Relaxed structures: P-6m2 WC(10-10) on Fm-3m Co2MnSi(111)

5 cells of WC(10-10) on 3 of Co2MnSi(111), with [1-213] along [10-1]; the film is strained by +1.3% and −3.2% in the plane and +0.5% along its normal. The learned potential PET-MAD placed the film on the substrate, for up to three pairs of terminations. DFT then relaxed up to 6 Å on each side of the interface, with the rest of the substrate held and the rest of the film rigid, and the same atoms of each slab alone.

The interface (25 C, 24 Co, 12 Mn, 12 Si and 25 W atoms), relaxed in r2SCAN+rVV10:
98
Lattice="3.9407 0 0 -1.9704 10.2383 0 0 0 38.4" pbc="T T F"
Co 0 0 7.021
Co 1.97 3.413 7.021
Co 0 6.825 7.021
Si 1.97 1.138 7.825
Si 0 4.55 7.825
Si 1.97 7.963 7.825
Co 0 2.275 8.63
Co 1.97 5.688 8.63
Co 0 9.101 8.63
Mn 0 0 9.434
Mn 1.97 3.413 9.434
Mn 0 6.825 9.434
Co 1.97 1.138 10.239
Co 0 4.55 10.239
Co 1.97 7.963 10.239
Si 0 2.275 11.043
Si 1.97 5.688 11.043
Si 0 9.101 11.043
Co 0 0 11.847
Co 1.97 3.413 11.847
Co 0 6.825 11.847
Mn 1.97 1.138 12.652
Mn 0 4.55 12.652
Mn 1.97 7.963 12.652
Co 0 2.275 13.456
Co 1.97 5.688 13.456
Co 0 9.101 13.456
Si 0.001 0.008 14.245
Si 1.965 3.401 14.24
Si 0.003 6.829 14.228
Co 1.971 1.141 15.092
Co -0.01 4.539 15.059
Co 1.98 7.969 15.058
Mn 1.957 5.692 15.843
Mn -0.005 2.269 15.938
Mn 0.02 9.107 15.889
Co -0.006 6.837 16.627
Co 0.02 -0.001 16.687
Co 1.956 3.415 16.674
Si -0.05 4.562 17.398
Si 2.023 7.974 17.416
Si 1.997 1.135 17.48
Co 1.823 5.768 18.262
Co 0.138 9.015 18.425
Co -0.012 2.278 18.664
Mn 1.962 3.656 18.985
Mn -0.183 6.7 18.993
Mn -1.821 10.2 19.013
C 1.051 5.167 20.387
C 1.018 9.235 20.417
C 0.959 1.046 20.506
C 3.006 3.054 20.514
C -0.917 7.174 20.66
W 2.971 1.046 21.291
W 1.001 3.075 21.312
W -0.937 5.139 21.284
W 1.055 7.184 21.331
W -0.934 9.217 21.285
C 2.006 0.012 22.962
C 0.021 2.051 22.983
C 2.007 4.107 22.967
C 0.052 6.15 22.979
C 2.017 8.211 22.985
W 0.035 0.013 23.824
W 1.999 2.059 23.826
W 0.036 4.107 23.822
W 2.018 6.15 23.827
W 0.046 8.201 23.831
C 1.024 1.034 25.504
C 2.995 3.081 25.504
C 1.024 5.129 25.504
C -0.946 7.177 25.504
C 1.024 9.224 25.504
W 2.993 1.037 26.356
W 1.022 3.084 26.356
W -0.948 5.132 26.356
W 1.022 7.18 26.356
W -0.948 9.227 26.356
C 2.006 0.01 28.03
C 0.035 2.058 28.03
C 2.006 4.105 28.03
C 0.035 6.153 28.03
C 2.006 8.2 28.03
W 0.036 0.015 28.897
W 2.006 2.062 28.897
W 0.036 4.11 28.897
W 2.006 6.158 28.897
W 0.036 8.205 28.897
C 1.02 1.038 30.598
C 2.991 3.085 30.598
C 1.02 5.133 30.598
C -0.95 7.181 30.598
C 1.02 9.228 30.598
W 2.992 1.04 31.349
W 1.022 3.088 31.349
W -0.949 5.136 31.349
W 1.022 7.183 31.349
W -0.949 9.231 31.349

The strained slab of P-6m2 WC(10-10) alone (25 C and 25 W atoms), relaxed in r2SCAN+rVV10:
50
Lattice="3.9407 0 0 -1.9704 10.2383 0 0 0 24" pbc="T T F"
C 0.962 1.353 6.638
C 2.932 3.401 6.639
C 0.962 5.448 6.639
C -1.009 7.496 6.638
C 0.962 9.544 6.638
W 2.932 1.353 7.274
W 0.962 3.401 7.274
W -1.009 5.449 7.274
W 0.962 7.496 7.274
W -1.009 9.544 7.274
C 1.946 0.329 8.977
C -0.024 2.377 8.977
C 1.947 4.425 8.977
C -0.024 6.472 8.977
C 1.946 8.52 8.977
W -0.024 0.329 9.824
W 1.947 2.377 9.824
W -0.024 4.425 9.824
W 1.947 6.472 9.824
W -0.024 8.52 9.824
C 0.962 1.352 11.505
C 2.933 3.399 11.505
C 0.962 5.447 11.505
C -1.008 7.495 11.505
C 0.962 9.542 11.505
W 2.93 1.355 12.358
W 0.96 3.403 12.358
W -1.01 5.45 12.358
W 0.96 7.498 12.358
W -1.01 9.546 12.358
C 1.944 0.328 14.031
C -0.027 2.376 14.031
C 1.944 4.423 14.031
C -0.027 6.471 14.031
C 1.944 8.519 14.031
W -0.026 0.333 14.898
W 1.944 2.381 14.898
W -0.026 4.428 14.898
W 1.944 6.476 14.898
W -0.026 8.523 14.898
C 0.958 1.356 16.599
C 2.929 3.403 16.599
C 0.958 5.451 16.599
C -1.012 7.499 16.599
C 0.958 9.546 16.599
W 2.93 1.359 17.35
W 0.96 3.406 17.35
W -1.011 5.454 17.35
W 0.96 7.502 17.35
W -1.011 9.549 17.35
